Relaxed crystal structures

AgNiVO4 (Pnma), relaxed in r2SCAN+U:
{"group": "Pnma", "cell": {"a": 9.342, "b": 6.618, "c": 5.295}, "sites": [["Ni", "4a", 0, 0, 0], ["Ag", "4c", 0.3471, 0.25, 0.0055], ["V", "4c", 0.1772, 0.25, 0.478], ["O", "4c", 0.1132, 0.25, 0.7895], ["O", "4c", 0.3665, 0.25, 0.4418], ["O", "8d", 0.1134, 0.0505, 0.3138]]}

Cs4AgNi2AuO8 (Cm), relaxed in r2SCAN+U:
{"group": "Cm", "cell": {"a": 12.451, "b": 5.225, "c": 11.438, "beta": 89.64}, "sites": [["Cs", "2a", 0, 0, 0], ["Cs", "2a", 0.3783, 0, 0.2408], ["Cs", "2a", 0.9982, 0, 0.4905], ["Cs", "2a", 0.3793, 0, 0.7516], ["Ni", "2a", 0.6879, 0, 0.0033], ["Ni", "2a", 0.6897, 0, 0.2393], ["Ag", "2a", 0.6936, 0, 0.4886], ["Au", "2a", 0.684, 0, 0.7522], ["O", "2a", 0.7859, 0, 0.1243], ["O", "2a", 0.5918, 0, 0.1184], ["O", "2a", 0.7955, 0, 0.3546], ["O", "2a", 0.5918, 0, 0.3554], ["O", "2a", 0.7958, 0, 0.6233], ["O", "2a", 0.5822, 0, 0.6164], ["O", "2a", 0.7854, 0, 0.8869], ["O", "2a", 0.5825, 0, 0.8879]]}

Cs2NiInO4 (Cmc21), relaxed in r2SCAN+U:
{"group": "Cmc2_1", "cell": {"a": 6.107, "b": 13.13, "c": 8.273}, "sites": [["Cs", "4a", 0, 0.421, 0.93], ["Cs", "4a", 0, 0.0731, 0.0842], ["Ni", "4a", 0, 0.8142, 0.1546], ["In", "4a", 0, 0.7019, 0.8636], ["O", "4a", 0, 0.8534, 0.9318], ["O", "4a", 0, 0.6733, 0.1122], ["O", "8b", 0.2419, 0.8685, 0.2528]]}

Pb2NiTeO6 (C2/m), relaxed in HSE06:
{"group": "C2/m", "cell": {"a": 9.734, "b": 5.627, "c": 5.687, "beta": 125.44}, "sites": [["Pb", "4i", 0.2488, 0, 0.7417], ["Ni", "2a", 0, 0, 0], ["Te", "2d", 0, 0.5, 0.5], ["O", "4i", 0.2612, 0, 0.2107], ["O", "8j", 0.0292, 0.2587, 0.2925]]}

Cs5AgNi2Al2O10 (Fmm2), relaxed in r2SCAN+U:
{"group": "Fmm2", "cell": {"a": 25.765, "b": 5.674, "c": 12.24}, "sites": [["Ag", "4a", 0, 0, -0.0117], ["Ni", "8d", 0.1108, 0, 0.9945], ["Al", "8d", 0.2118, 0, 0.0107], ["Cs", "4a", 0, 0, 0.3007], ["Cs", "8d", 0.1133, 0, 0.6714], ["Cs", "8d", 0.1796, 0, 0.3358], ["O", "8d", 0.0593, 0, 0.0929], ["O", "8d", 0.0598, 0, 0.8849], ["O", "8d", 0.1602, 0, 0.1056], ["O", "8d", 0.1645, 0, 0.9007], ["O", "8b", 0.25, 0.25, 1.0042]]}

CsAlO2 (Cmce), relaxed in r2SCAN+U:
{"group": "Cmce", "cell": {"a": 5.785, "b": 12.632, "c": 8.127}, "sites": [["Cs", "8f", 0, 0.6661, 0.93], ["Al", "8f", 0, 0.0408, 0.1413], ["O", "8f", 0, 0.0929, 0.9357], ["O", "8e", 0.25, 0.0743, 0.25]]}

Cs5CuNi2Al2O10 (P1), relaxed in HSE06:
{"group": "P1", "cell": {"a": 5.722, "b": 6.725, "c": 12.425, "alpha": 77.68, "beta": 88.72, "gamma": 65.52}, "sites": [["Cs", "1a", 0, 0, 0], ["Cs", "1a", 0.1136, 0.7379, 0.4015], ["Cs", "1a", 0.3196, 0.3735, 0.7907], ["Cs", "1a", 0.6728, 0.6268, 0.2057], ["Cs", "1a", 0.8779, 0.2635, 0.5981], ["Cu", "1a", 0.6142, 0.8012, 0.715], ["Ni", "1a", 0.3713, 0.1994, 0.2814], ["Ni", "1a", 0.4935, 0.0039, 0.4983], ["Al", "1a", 0.2885, 0.405, 0.075], ["Al", "1a", 0.705, 0.5914, 0.9211], ["O", "1a", 0.239, 0.4861, 0.2051], ["O", "1a", 0.3041, 0.2714, 0.4181], ["O", "1a", 0.4212, 0.12, 0.1447], ["O", "1a", 0.457, 0.0848, 0.6318], ["O", "1a", 0.499, 0.4973, 0.9994], ["O", "1a", 0.5333, 0.9239, 0.3634], ["O", "1a", 0.5607, 0.8771, 0.85], ["O", "1a", 0.6796, 0.7338, 0.5793], ["O", "1a", 0.7578, 0.5074, 0.7929], ["O", "1a", 0.9949, 0.5049, 0.9984]]}

Cs5CuNi2Al2O10 (P1), relaxed in r2SCAN+U:
{"group": "P1", "cell": {"a": 5.75, "b": 6.614, "c": 12.466, "alpha": 76.94, "beta": 88.5, "gamma": 65.31}, "sites": [["Cs", "1a", 0, 0, 0], ["Cs", "1a", 0.1079, 0.7413, 0.3998], ["Cs", "1a", 0.3109, 0.3956, 0.7851], ["Cs", "1a", 0.6781, 0.6062, 0.2119], ["Cs", "1a", 0.8844, 0.2541, 0.603], ["Cu", "1a", 0.621, 0.8073, 0.7159], ["Ni", "1a", 0.3612, 0.1916, 0.2812], ["Ni", "1a", 0.4924, 0.0025, 0.4987], ["Al", "1a", 0.2874, 0.4025, 0.0745], ["Al", "1a", 0.7032, 0.5948, 0.9226], ["O", "1a", 0.2327, 0.4866, 0.2034], ["O", "1a", 0.2673, 0.2646, 0.4164], ["O", "1a", 0.4226, 0.11, 0.1448], ["O", "1a", 0.4525, 0.0957, 0.6295], ["O", "1a", 0.4978, 0.4975, 1], ["O", "1a", 0.5383, 0.9109, 0.3664], ["O", "1a", 0.5545, 0.887, 0.8498], ["O", "1a", 0.7123, 0.7369, 0.5825], ["O", "1a", 0.7622, 0.5066, 0.7959], ["O", "1a", 0.9932, 0.5064, 0.9988]]}
